Relaxed surfaces of GdAu3O6 (C2/c)

Miller indices refer to the conventional cell with roughly a = 8.5 Å, b = 10.1 Å, c = 13.5 Å, beta = 108.4°. A slab's termination, or an adsorbate's site, needn't be the most stable one. Unless it was free, the lattice is the bulk crystal's, which may come from another functional.

A (001) slab (12 Au, 4 Gd and 24 O atoms), relaxed in r2SCAN:
40
Lattice="6.5777 0 0 -1.0531 6.4929 0 0 0 27.8428" pbc="T T F"
O 0.688 5.952 7.661
O 3.535 5.009 8.225
Au 0.1 0.032 8.548
Au 3.414 0.11 8.53
O 2.582 1.858 9.056
O 5.025 0.91 9.418
Gd 4.38 3.292 9.647
O 0.175 3.101 9.965
O 5.418 5.279 10.501
Au 1.349 1.607 10.626
Au 0.788 4.853 10.726
O 2.695 4.311 11.128
O 2.509 0.144 11.347
Gd 3.842 6.447 11.825
O 4.335 2.422 11.903
O 0.148 1.384 12.203
Au 5.982 3.148 12.8
Au 2.697 3.155 12.836
O 5.129 4.898 13.268
O 1.038 3.81 13.726
O 3.272 6.436 14.116
O 2.853 2.223 14.575
Au 4.717 1.661 15.043
Au 4.184 4.903 15.007
O -0.001 1.209 15.639
O 5.17 3.404 15.94
Gd 1.118 3.246 16.018
O 0.549 5.57 16.496
O 3.043 4.72 16.715
Au 3.256 0.023 17.117
Au 5.497 6.481 17.217
O 2.523 1.877 17.342
O 4.887 0.908 17.877
Gd 4.319 3.22 18.196
O 0.196 2.964 18.424
O 5.446 5.224 18.787
Au 1.327 1.474 19.295
Au 0.728 4.683 19.313
O 2.488 3.779 19.618
O 1.102 6.438 20.181

A (11-3) slab (36 Au, 12 Gd and 72 O atoms, net moment 1.4 μB), relaxed in r2SCAN with the first 45 atoms held:
120
Lattice="6.5777 0 0 0.7341 20.7933 0 0 0 27.6004" pbc="T T F"
O 3.522 16.627 11.712
Au 0 0 11.789
O 4.216 7.841 11.767
O 3.096 12.952 11.811
O 3.79 4.167 11.867
O 1.925 5.935 12.105
O 4.317 19.406 12.256
Au 2.338 7.857 12.456
Au 5.948 18.238 12.519
Au 2.673 18.274 12.472
Gd 5.322 9.694 12.706
O 1.036 17.171 12.767
O 2.819 9.765 12.852
O 1.365 2.402 13.106
O 0.46 8.03 13.132
O 0.681 11.267 13.054
Au 4.445 15.533 13.096
O 5.403 0.738 13.235
O 1.939 20.003 13.161
Gd 3.039 0.577 13.716
Au 6.051 2.549 13.8
O 4.773 11.801 13.76
Au 3.129 12.945 13.8
Au 6.418 12.945 13.8
O 1.485 14.09 13.84
Gd 2.486 4.52 13.884
O 6.699 4.359 14.366
O 4.319 5.887 14.44
O 4.16 2.695 14.494
Au 1.814 10.357 14.504
O 5.577 14.624 14.546
O 5.799 17.861 14.468
O 3.44 16.126 14.748
O 5.223 8.72 14.834
Gd 0.937 16.196 14.894
Au 3.585 7.616 15.128
Au 0.311 7.653 15.081
Au 3.921 18.034 15.145
O 1.941 6.485 15.344
O 4.334 19.955 15.495
O 1.735 0.931 15.734
Au 5.525 5.097 15.811
O 3.163 12.938 15.789
O 2.043 18.05 15.833
O 2.737 9.264 15.888
O 5.314 2.998 7.737
O 4.719 11.618 7.692
O 5.521 14.467 7.869
O 3.26 0.875 8.227
Au 4.002 13.362 8.253
Au 3.536 2.757 8.416
O 3.108 15.098 8.734
Gd 6.329 4.625 8.923
O 3.957 4.684 8.928
O 2.329 12.548 8.988
O 1.631 2.98 9.109
O 1.7 6.205 9.107
Au 5.577 10.57 9.066
O 3.348 18.055 9.315
O 5.817 6.9 9.438
Au 1.418 14.316 9.441
O 0.585 16.184 9.514
Au 0.912 7.935 9.716
Au 4.215 8.031 9.699
Gd 4.812 16.371 9.713
O 2.548 9.104 9.768
Au 1.376 18.069 9.827
Gd 4.148 20.17 9.893
O 6.781 12.881 10.299
O 1.854 19.995 10.292
O 5.361 0.762 10.43
Au 2.884 5.296 10.479
O 6.67 9.621 10.507
O 6.024 18.368 10.453
O 4.473 11.073 10.84
Gd 1.981 11.176 10.831
O 6.3 3.616 10.894
Au 4.643 2.501 11.125
Au 1.406 2.556 11.06
Au 4.965 12.999 11.098
O 3.002 1.379 11.339
O 5.376 14.903 11.46
O 0.92 11.069 16.203
O 2.505 3.714 16.264
Au 4.108 2.543 16.54
Au 0.869 2.587 16.479
Au 1.328 13.036 16.519
O 5.789 1.479 16.71
O 1.852 14.934 16.711
Gd 4.221 14.855 16.724
O 6.144 16.418 17.001
Au 3.368 20.61 17.128
O 6.723 4.323 17.185
O 4.311 5.808 17.217
O 0.327 7.365 17.152
O 6.181 13.616 17.459
Gd 2.081 5.672 17.746
Gd 1.441 9.46 17.885
O 3.702 16.864 17.868
Au 2.028 17.928 17.947
Au 5.332 18.049 17.879
Au 5.052 7.487 17.976
O 7.007 19.082 18.138
O 3.885 2.144 18.497
O 3.07 7.821 18.48
Au 0.643 15.541 18.476
O 4.538 19.744 18.539
O 1.552 0.44 18.671
Gd 5.756 0.514 18.706
O 3.78 13.501 18.652
O 6.015 8.959 18.948
Au 5.397 12.378 18.892
Au 1.988 2.361 19.2
Au 4.416 10.056 19.233
O 2.647 10.812 19.211
O 2.26 4.248 19.401
Au 2.081 12.702 19.364
O 0.457 11.569 19.505
O 0.219 2.117 19.897
O 1.479 14.5 19.867

A (11-3) slab (36 Au, 12 Gd and 72 O atoms, net moment 1.9 μB), relaxed in r2SCAN with the first 45 atoms held:
120
Lattice="6.5777 0 0 0.7341 20.7933 0 0 0 27.6004" pbc="T T F"
O 3.522 16.627 11.712
Au 0 0 11.789
O 4.216 7.841 11.767
O 3.096 12.952 11.811
O 3.79 4.167 11.867
O 1.925 5.935 12.105
O 4.317 19.406 12.256
Au 2.338 7.857 12.456
Au 5.948 18.238 12.519
Au 2.673 18.274 12.472
Gd 5.322 9.694 12.706
O 1.036 17.171 12.767
O 2.819 9.765 12.852
O 1.365 2.402 13.106
O 0.46 8.03 13.132
O 0.681 11.267 13.054
Au 4.445 15.533 13.096
O 5.403 0.738 13.235
O 1.939 20.003 13.161
Gd 3.039 0.577 13.716
Au 6.051 2.549 13.8
O 4.773 11.801 13.76
Au 3.129 12.945 13.8
Au 6.418 12.945 13.8
O 1.485 14.09 13.84
Gd 2.486 4.52 13.884
O 6.699 4.359 14.366
O 4.319 5.887 14.44
O 4.16 2.695 14.494
Au 1.814 10.357 14.504
O 5.577 14.624 14.546
O 5.799 17.861 14.468
O 3.44 16.126 14.748
O 5.223 8.72 14.834
Gd 0.937 16.196 14.894
Au 3.585 7.616 15.128
Au 0.311 7.653 15.081
Au 3.921 18.034 15.145
O 1.941 6.485 15.344
O 4.334 19.955 15.495
O 1.735 0.931 15.734
Au 5.525 5.097 15.811
O 3.163 12.938 15.789
O 2.043 18.05 15.833
O 2.737 9.264 15.888
O 5.298 3.005 7.721
O 4.719 11.627 7.7
O 5.52 14.487 7.864
O 3.259 0.872 8.234
Au 3.999 13.38 8.252
Au 3.527 2.755 8.413
O 3.106 15.111 8.738
Gd 6.326 4.641 8.93
O 3.948 4.68 8.927
O 2.33 12.555 8.993
O 1.627 2.974 9.107
O 1.682 6.202 9.115
Au 5.549 10.581 9.082
O 3.348 18.059 9.314
O 5.8 6.888 9.419
Au 1.421 14.322 9.448
O 0.588 16.189 9.519
Au 0.888 7.936 9.713
Au 4.188 8.019 9.667
Gd 4.813 16.374 9.71
O 2.524 9.106 9.77
Au 1.376 18.073 9.828
Gd 4.149 20.171 9.892
O 6.785 12.893 10.306
O 1.854 19.997 10.293
O 5.362 0.764 10.429
Au 2.879 5.296 10.481
O 6.653 9.624 10.51
O 6.025 18.372 10.453
O 4.478 11.081 10.821
Gd 1.969 11.175 10.827
O 6.299 3.617 10.893
Au 4.642 2.502 11.124
Au 1.406 2.556 11.06
Au 4.968 13.009 11.095
O 3.003 1.38 11.341
O 5.378 14.908 11.461
O 0.92 11.069 16.2
O 2.504 3.713 16.264
Au 4.107 2.543 16.54
Au 0.869 2.588 16.479
Au 1.327 13.036 16.514
O 5.788 1.48 16.711
O 1.849 14.934 16.709
Gd 4.217 14.851 16.733
O 6.139 16.417 17
Au 3.368 20.61 17.128
O 6.723 4.323 17.186
O 4.307 5.802 17.214
O 0.328 7.367 17.153
O 6.178 13.608 17.451
Gd 2.08 5.686 17.741
Gd 1.431 9.479 17.898
O 3.701 16.863 17.871
Au 5.33 18.047 17.88
Au 5.053 7.474 17.982
Au 2.026 17.924 17.951
O 7.006 19.08 18.139
O 3.883 2.145 18.497
O 3.068 7.804 18.486
Au 0.637 15.53 18.47
O 4.538 19.745 18.539
O 1.553 0.441 18.671
Gd 5.752 0.509 18.702
O 3.794 13.505 18.669
Au 5.399 12.346 18.855
O 6.022 8.929 18.97
Au 1.986 2.359 19.2
O 2.669 10.787 19.247
Au 4.432 10.035 19.258
Au 2.091 12.677 19.345
O 2.252 4.244 19.4
O 0.473 11.502 19.387
O 1.473 14.472 19.846
O 0.218 2.112 19.899

A (100) slab (36 Au, 12 Gd and 72 O atoms), relaxed in r2SCAN with the first 44 atoms held:
120
Lattice="10.0193 0 0 0 13.5298 0 0 0 27.4117" pbc="T T F"
Au 2.525 3.442 11.606
Au 7.494 10.207 11.606
O 4.24 0.478 11.748
O 5.779 7.243 11.748
O 3.159 6.216 12.041
O 6.86 12.981 12.041
Au 5.01 5.46 12.178
Au 5.01 12.225 12.178
O 6.86 4.704 12.316
O 3.159 11.469 12.316
O 4.24 3.676 12.609
O 5.779 10.441 12.609
Au 2.525 0.713 12.751
Au 7.494 7.478 12.751
O 9.308 4.623 13.297
O 0.711 11.388 13.297
O 1.762 3.768 13.434
O 8.257 10.533 13.434
Gd 1.247 6.241 13.521
Gd 8.772 13.006 13.521
O 0.736 0.873 13.637
Au 0.032 2.735 13.608
O 9.284 7.638 13.637
Au 9.987 9.5 13.608
O 8.339 1.75 13.878
O 1.68 8.515 13.878
Au 7.514 4.807 14.207
Au 2.505 11.572 14.207
O 3.329 1.1 14.537
O 6.69 7.865 14.537
Au 5.042 0.114 14.807
O 5.745 1.976 14.778
Au 4.978 6.879 14.807
O 4.274 8.741 14.778
Gd 3.763 3.373 14.893
Gd 6.257 10.138 14.893
O 3.247 5.846 14.981
O 6.772 12.611 14.981
O 5.721 4.992 15.118
O 4.298 11.756 15.118
Au 7.535 2.137 15.664
Au 2.484 8.902 15.664
O 0.769 5.938 15.806
O 9.25 12.703 15.806
O 9.39 1.727 7.702
O 0.629 8.492 7.702
O 2.014 0.596 7.955
O 8.006 7.361 7.955
Au 9.859 6.741 8.119
Au 0.161 13.505 8.119
O 1.726 6.153 8.313
O 8.293 12.917 8.313
Au 7.69 2.012 8.595
O 9.222 4.968 8.562
Au 2.329 8.776 8.595
O 0.798 11.732 8.562
O 5.783 2.223 9.126
O 4.236 8.988 9.126
Au 5.096 4.07 9.444
O 6.813 5.145 9.437
O 4.307 5.93 9.411
Au 4.923 10.835 9.444
O 3.206 11.91 9.437
O 5.712 12.695 9.411
Gd 3.858 0.676 9.495
Gd 6.161 7.441 9.495
O 3.402 3.008 9.839
O 6.617 9.773 9.839
Au 2.461 6.12 10.163
Au 7.559 12.885 10.163
O 8.315 2.405 10.473
O 1.704 9.17 10.472
O 0.733 3.307 10.709
O 9.286 10.071 10.709
Au 0.035 1.447 10.758
Gd 8.691 4.732 10.784
Au 9.985 8.212 10.758
Gd 1.328 11.497 10.784
O 1.764 0.431 10.93
O 8.255 7.196 10.93
O 0.678 6.325 11.081
O 9.341 13.09 11.081
O 8.192 4.92 16.093
O 1.827 11.685 16.093
O 1.84 3.39 16.195
Au 0.02 4.164 16.193
O 8.18 10.155 16.195
Au 10 10.929 16.193
O 9.314 2.335 16.574
O 0.705 9.1 16.574
Au 2.479 6.136 16.856
Au 7.54 12.901 16.856
O 4.423 3.298 17.39
O 5.597 10.063 17.39
O 3.467 0.421 17.499
Gd 6.419 4.893 17.534
O 6.553 7.186 17.5
Gd 3.6 11.658 17.534
O 6.874 2.453 17.575
O 3.146 9.218 17.575
Au 5.143 1.41 17.662
Au 4.876 8.175 17.662
O 4.248 6.278 17.784
O 5.771 13.043 17.784
Au 2.573 3.45 18.209
Au 7.447 10.214 18.208
O 1.698 6.606 18.648
O 8.321 13.37 18.648
Au 2.01 0.789 18.748
Au 8.009 7.554 18.749
Gd 8.955 2.238 18.778
Gd 1.064 9.003 18.778
O 0.745 3.674 18.971
O 9.275 10.438 18.97
O 8.231 4.47 19.063
Au 0.025 5.555 19.112
O 1.789 11.235 19.063
Au 9.994 12.319 19.111
O 0.376 0.681 19.817
O 9.644 7.446 19.817

A (11-5) slab (48 Au, 16 Gd and 96 O atoms, net moment 1.8 μB), relaxed in r2SCAN with the first 72 atoms held:
160
Lattice="6.5777 0 0 -1.372 32.0148 0 0 0 25.2334" pbc="T T F"
O 1.057 25.417 10.949
O 4.012 3.779 11.046
O 5.836 14.544 10.999
O 1.477 10.663 11.128
O 3.117 21.094 11.084
Gd 0.38 16.79 11.22
O 0.682 7.836 11.3
O 4.1 29.056 11.334
O 2.213 18.253 11.414
Gd 2.162 27.446 11.392
O 4.904 31.986 11.385
O 2.547 6.064 11.514
O 3.297 12.966 11.542
O -0.34 27.551 11.516
Au -0.167 9.622 11.622
Au 3.945 14.861 11.634
Au 1.479 20.099 11.646
Au 4.783 20.123 11.592
Au -0.822 25.605 11.611
Au -0.03 30.868 11.634
Au 3.259 30.868 11.634
Au 2.134 4.116 11.657
Au 3.107 9.598 11.676
O 4.593 16.755 11.726
O 1.653 2.17 11.752
O 5.343 23.657 11.754
O 3.79 0.665 11.934
Gd 5.728 2.275 11.876
O 5.677 11.469 11.854
O 1.614 29.75 11.883
Gd 0.932 12.931 12.048
O 0.631 21.885 11.968
O -0.165 19.058 12.14
O 4.773 8.628 12.184
O 3.879 25.943 12.222
O 0.256 4.305 12.319
O 2.054 15.177 12.269
Au 1.605 7.125 12.914
Au 3.419 17.833 12.94
Au 5.232 28.54 12.966
O 4.783 20.489 13.611
O 0.004 31.361 13.561
O 2.959 9.723 13.658
O 0.424 16.607 13.741
O 2.064 27.038 13.696
Gd -0.673 22.734 13.832
O 4.419 2.986 13.946
O -0.372 13.78 13.912
Gd 2.481 1.376 14.004
O 5.223 5.915 13.997
O 1.16 24.197 14.026
O -0.021 1.481 14.128
O 1.494 12.009 14.126
Au 0.289 4.797 14.246
Au 3.578 4.797 14.246
Au 5.358 15.566 14.234
O 2.244 18.911 14.154
Au 2.892 20.805 14.246
Au 3.73 26.067 14.204
Au 4.703 31.549 14.223
Au 1.081 10.06 14.269
Au 2.054 15.543 14.289
O 3.54 22.699 14.339
Au 0.426 26.043 14.258
O 0.599 8.114 14.364
O 4.29 29.601 14.367
O 1.933 3.68 14.495
O 2.737 6.609 14.546
Gd 4.675 8.219 14.488
O 4.624 17.413 14.466
O -0.422 27.829 14.58
Gd -0.121 18.876 14.66
Au 2.57 27.269 7.786
O 4.216 14.861 7.962
Au 5.454 6.285 8.108
O 3.906 7.489 8.061
O 2.044 19.722 8.113
O 3.453 29.235 8.258
O 0.395 8.732 8.377
Au 5.732 13.583 8.408
Au -0.385 15.977 8.41
O 2.841 4.859 8.495
O 0.627 5.592 8.503
O 1.792 1.876 8.75
O 3.322 12.254 8.69
Au 2.475 14.088 8.734
O 5.123 23.122 8.749
O -0.628 26.12 8.652
Au 1.21 3.731 8.84
Au 4.956 9.078 8.762
Gd 1.419 10.735 8.832
Au 1.07 25.075 8.801
Au 0.265 19.729 8.886
Gd 3.166 21.578 8.939
O 2.655 23.867 8.939
O 1.527 15.855 9.019
O 0.796 21.65 8.987
Au 4.341 24.938 8.974
Au 1.737 30.069 9.012
Au 4.505 4.091 9.13
O 5.71 10.897 9.13
O 2.366 31.965 9.073
O -0.184 17.824 9.232
O 0.897 12.944 9.266
O 1.079 28.223 9.25
Gd 2.016 7.061 9.396
Gd -1.208 28.362 9.401
O 6.096 3.027 9.628
O 3.111 9.319 9.613
O 4.97 20.071 9.577
O 3.595 26.72 9.576
O -0.102 30.479 9.676
Au 2.708 1.149 10.284
Au 4.471 11.925 10.334
Au -0.28 22.63 10.339
O 3.715 14.532 14.714
O 0.967 21.12 14.739
O 5.356 24.999 14.712
O 5.788 10.301 14.927
O 2.869 31.868 14.895
Au 0.56 13.035 15.547
Au 5.538 2.485 15.587
Au 2.414 23.85 15.575
O 2.181 0.492 16.147
Au 1.714 30.708 16.15
O 0.376 5.23 16.198
O 3.701 26.528 16.234
O 3.249 8.845 16.271
O 1.84 15.585 16.291
O -0.51 22.731 16.375
Gd 4.87 28.728 16.446
Gd 1.493 7.359 16.479
O 5.471 20.111 16.536
O 5.731 7.488 16.606
O 0.274 17.8 16.65
O 2.532 28.871 16.568
O 4.557 3.722 16.805
Au 5.124 5.647 16.844
O 4.221 11.727 16.848
O 1.286 25.008 16.825
Au 1.764 26.989 16.763
Au 2.567 10.647 16.852
Au 5.84 10.623 16.883
O -0.515 13.972 16.92
Gd 3.676 14.096 16.891
Au -0.078 15.94 16.933
Au 1.148 21.61 16.875
Au 4.427 21.694 16.948
Gd -1.035 25.019 16.968
O 6.466 1.735 17.144
O 1.768 12.488 17.102
O 3.675 23.546 17.125
O 0.058 30.131 17.077
Au -0.892 31.916 17.059
O 0.911 9.594 17.216
O -0.213 27.116 17.251
O 3.352 6.233 17.435
O 4.707 15.914 17.649
O 2.78 20.85 17.598
O 4.261 30.783 17.587

A (11-5) slab (48 Au, 16 Gd and 96 O atoms, net moment 1.8 μB), relaxed in r2SCAN with the first 72 atoms held:
160
Lattice="6.5777 0 0 -1.372 32.0148 0 0 0 25.2334" pbc="T T F"
O 1.057 25.417 10.949
O 4.012 3.779 11.046
O 5.836 14.544 10.999
O 1.477 10.663 11.128
O 3.117 21.094 11.084
Gd 0.38 16.79 11.22
O 0.682 7.836 11.3
O 4.1 29.056 11.334
O 2.213 18.253 11.414
Gd 2.162 27.446 11.392
O 4.904 31.986 11.385
O 2.547 6.064 11.514
O 3.297 12.966 11.542
O -0.34 27.551 11.516
Au -0.167 9.622 11.622
Au 3.945 14.861 11.634
Au 1.479 20.099 11.646
Au 4.783 20.123 11.592
Au -0.822 25.605 11.611
Au -0.03 30.868 11.634
Au 3.259 30.868 11.634
Au 2.134 4.116 11.657
Au 3.107 9.598 11.676
O 4.593 16.755 11.726
O 1.653 2.17 11.752
O 5.343 23.657 11.754
O 3.79 0.665 11.934
Gd 5.728 2.275 11.876
O 5.677 11.469 11.854
O 1.614 29.75 11.883
Gd 0.932 12.931 12.048
O 0.631 21.885 11.968
O -0.165 19.058 12.14
O 4.773 8.628 12.184
O 3.879 25.943 12.222
O 0.256 4.305 12.319
O 2.054 15.177 12.269
Au 1.605 7.125 12.914
Au 3.419 17.833 12.94
Au 5.232 28.54 12.966
O 4.783 20.489 13.611
O 0.004 31.361 13.561
O 2.959 9.723 13.658
O 0.424 16.607 13.741
O 2.064 27.038 13.696
Gd -0.673 22.734 13.832
O 4.419 2.986 13.946
O -0.372 13.78 13.912
Gd 2.481 1.376 14.004
O 5.223 5.915 13.997
O 1.16 24.197 14.026
O -0.021 1.481 14.128
O 1.494 12.009 14.126
Au 0.289 4.797 14.246
Au 3.578 4.797 14.246
Au 5.358 15.566 14.234
O 2.244 18.911 14.154
Au 2.892 20.805 14.246
Au 3.73 26.067 14.204
Au 4.703 31.549 14.223
Au 1.081 10.06 14.269
Au 2.054 15.543 14.289
O 3.54 22.699 14.339
Au 0.426 26.043 14.258
O 0.599 8.114 14.364
O 4.29 29.601 14.367
O 1.933 3.68 14.495
O 2.737 6.609 14.546
Gd 4.675 8.219 14.488
O 4.624 17.413 14.466
O -0.422 27.829 14.58
Gd -0.121 18.876 14.66
Au 2.564 27.265 7.791
O 4.215 14.857 7.962
O 3.903 7.485 8.05
O 2.052 19.718 8.121
Au 5.438 6.269 8.154
O 3.449 29.231 8.257
O 0.398 8.726 8.38
Au 5.732 13.583 8.409
Au -0.38 15.978 8.41
O 2.824 4.821 8.48
O 0.59 5.567 8.636
O 1.829 1.868 8.716
O 3.321 12.249 8.69
Au 2.475 14.084 8.734
O 5.125 23.121 8.746
O -0.628 26.112 8.653
Au 1.196 3.702 8.849
Au 4.957 9.071 8.76
Gd 1.418 10.732 8.832
Au 1.071 25.068 8.804
Au 0.269 19.73 8.886
Gd 3.164 21.559 8.932
O 2.656 23.865 8.938
O 1.53 15.851 9.023
O 0.796 21.651 8.987
Au 4.341 24.934 8.974
Au 1.732 30.066 9.007
O 2.35 31.963 9.048
Au 4.484 4.037 9.112
O 5.709 10.89 9.132
O -0.181 17.824 9.232
O 0.896 12.941 9.268
O 1.076 28.217 9.251
Gd 2.016 7.059 9.401
Gd -1.21 28.36 9.401
O 6.083 2.983 9.622
O 3.113 9.317 9.612
O 4.97 20.07 9.58
O 3.595 26.717 9.578
O -0.105 30.473 9.677
Au 2.707 1.144 10.285
Au 4.47 11.922 10.334
Au -0.28 22.629 10.338
O 3.715 14.532 14.714
O 0.965 21.117 14.736
O 5.356 24.999 14.712
O 5.788 10.304 14.926
O 2.868 31.866 14.894
Au 0.559 13.034 15.547
Au 5.535 2.485 15.588
Au 2.414 23.849 15.575
O 2.179 0.49 16.148
Au 1.712 30.706 16.147
O 0.373 5.229 16.197
O 3.7 26.528 16.235
O 3.246 8.844 16.273
O 1.839 15.581 16.291
O -0.511 22.732 16.372
Gd 4.872 28.727 16.446
Gd 1.487 7.355 16.48
O 5.467 20.105 16.545
O 5.731 7.49 16.6
O 2.53 28.871 16.56
O 0.281 17.792 16.658
O 4.558 3.714 16.815
Au 5.119 5.644 16.84
O 4.221 11.722 16.845
O 1.288 25.009 16.826
Au 1.762 26.989 16.762
Au 2.565 10.645 16.852
Au 5.84 10.616 16.884
O -0.516 13.968 16.92
Gd 3.675 14.088 16.889
Au -0.08 15.931 16.935
Au 1.151 21.614 16.877
Au 4.427 21.693 16.949
Gd -1.035 25.015 16.968
O 6.46 1.73 17.146
O 1.77 12.489 17.099
O 3.674 23.545 17.125
O 0.058 30.128 17.077
Au -0.894 31.913 17.059
O 0.912 9.593 17.223
O -0.214 27.115 17.25
O 3.349 6.228 17.433
O 4.702 15.911 17.645
O 2.78 20.844 17.596
O 4.259 30.781 17.59
